Relaxed surfaces of MgCd2P2 (P-3m1)

Miller indices refer to the conventional cell with roughly a = 4.2 Å, c = 6.5 Å. A slab's termination, or an adsorbate's site, needn't be the most stable one. Unless it was free, the lattice is the bulk crystal's, which may come from another functional.

A (01-11) slab (10 Cd, 5 Mg and 10 P atoms), relaxed in r2SCAN+rVV10:
25
Lattice="4.1655 0 0 -2.0828 7.6686 0 0 0 29.0363" pbc="T T F"
Cd 2.082 4.374 7.463
P -0.001 5.889 7.686
Mg -0.001 0.033 8.3
P 2.082 1.889 8.275
Cd -0.001 3.098 9.23
Cd -0.001 5.973 10.271
P 2.082 7.471 10.972
Mg 2.082 1.645 11.286
P 0 3.565 11.747
Cd 2.083 5.016 12.289
Cd -0.001 0.094 13.563
P 2.082 1.522 14.155
Mg 0 3.394 14.518
P 2.084 5.266 14.881
Cd 0.001 6.694 15.474
Cd 2.082 1.772 16.747
P 0 3.223 17.289
Mg 2.083 5.143 17.751
P 0.001 6.986 18.065
Cd 0.001 0.815 18.765
Cd 0.001 3.69 19.806
Mg 0.001 6.755 20.736
P 2.083 4.899 20.762
P 0.001 0.899 21.35
Cd 2.084 2.414 21.574

A (0001) slab (4 Cd, 2 Mg and 4 P atoms), relaxed in r2SCAN+rVV10:
10
Lattice="4.1655 0 0 -2.0828 3.6075 0 0 0 26.0825" pbc="T T F"
Cd 0 2.405 7.372
P 2.083 1.202 8.098
Mg 0 0 9.664
P 0 2.405 11.133
Cd 2.083 1.202 12.126
Cd 0 2.405 13.957
P 2.083 1.202 14.95
Mg 0 0 16.419
P 0 2.405 17.984
Cd 2.083 1.202 18.71

A (10-10) slab (16 Cd, 8 Mg and 16 P atoms), relaxed in r2SCAN+rVV10:
40
Lattice="6.7672 0 0 0 8.331 0 0 0 28.8098" pbc="T T F"
Mg 0.237 0 7.85
P 1.662 1.96 8.168
P 1.662 6.371 8.168
Cd 4.083 2.228 8.637
Cd 4.083 6.103 8.637
Cd 1.113 4.166 9.153
P 5.235 0 9.605
P 5.311 4.166 9.553
Cd 2.424 0 9.742
Mg 0.004 1.935 10.903
Mg 0.004 6.396 10.903
Cd 4.15 4.166 11.797
P 1.462 4.166 11.912
P 1.489 0 12.141
Cd 4.287 0 12.108
P 5.253 2.128 13.165
Cd 2.45 2.163 13.228
Cd 2.45 6.168 13.228
P 5.253 6.203 13.165
Mg 6.742 4.166 14.238
Mg 0.025 0 14.571
P 1.514 2.038 15.645
Cd 4.317 2.003 15.582
P 1.514 6.293 15.645
Cd 4.317 6.329 15.582
Cd 2.48 4.166 16.702
P 5.278 4.166 16.668
P 5.305 0 16.898
Cd 2.617 0 17.013
Mg 6.763 2.23 17.907
Mg 6.763 6.101 17.907
Cd 4.344 4.166 19.068
P 1.532 4.166 19.204
P 1.456 0 19.257
Cd 5.654 0 19.657
Cd 2.684 1.938 20.173
Cd 2.684 6.394 20.173
P 5.105 2.206 20.642
P 5.105 6.125 20.642
Mg 6.53 4.166 20.96

A (01-12) slab (24 Cd, 12 Mg and 24 P atoms), relaxed in r2SCAN+rVV10 with the first 30 atoms held:
60
Lattice="8.331 0 0 0 9.8919 0 0 0 29.1874" pbc="T T F"
P 2.083 7.149 11.872
P 6.248 7.149 11.872
Cd 0 8.705 11.971
Cd 4.166 8.705 11.971
Mg 0 5.262 12.126
Mg 4.166 5.262 12.126
Cd 0 1.82 12.28
Cd 4.166 1.82 12.28
P 2.083 3.375 12.38
P 6.248 3.375 12.38
P 0 9.781 14.34
P 4.166 9.781 14.34
Cd 2.083 1.444 14.439
Cd 6.248 1.444 14.439
Mg 2.083 7.894 14.594
Mg 6.248 7.894 14.594
Cd 2.083 4.451 14.748
Cd 6.248 4.451 14.748
P 0 6.007 14.848
P 4.166 6.007 14.848
P 2.083 2.52 16.807
P 6.248 2.52 16.807
Cd 0 4.075 16.907
Cd 4.166 4.075 16.907
Mg 0 0.633 17.062
Mg 4.166 0.633 17.062
Cd 0 7.082 17.216
Cd 4.166 7.082 17.216
P 2.083 8.638 17.316
P 6.248 8.638 17.316
P 1.983 7.751 7.363
P 6.348 7.751 7.363
Cd 0 6.129 7.551
Cd 4.166 6.535 7.556
Mg 0 9.216 7.66
P 4.166 4.466 9.197
P 0 4.227 9.259
Cd 2.035 5.9 9.634
Cd 6.296 5.9 9.634
Cd 2.221 9.005 9.665
Cd 6.11 9.005 9.665
Mg 2.152 2.697 9.801
Mg 6.179 2.697 9.801
P 0 0.682 9.854
P 4.166 0.812 9.91
P 4.166 5.083 19.277
P 0 5.213 19.334
Mg 2.152 3.198 19.386
Mg 6.179 3.198 19.386
Cd 2.221 6.782 19.523
Cd 6.11 6.782 19.523
Cd 2.035 9.887 19.553
Cd 6.296 9.887 19.553
P 0 1.668 19.928
P 4.166 1.43 19.99
Mg 0 6.571 21.528
Cd 4.166 9.252 21.632
Cd 0 9.658 21.637
P 1.983 8.036 21.824
P 6.348 8.036 21.824
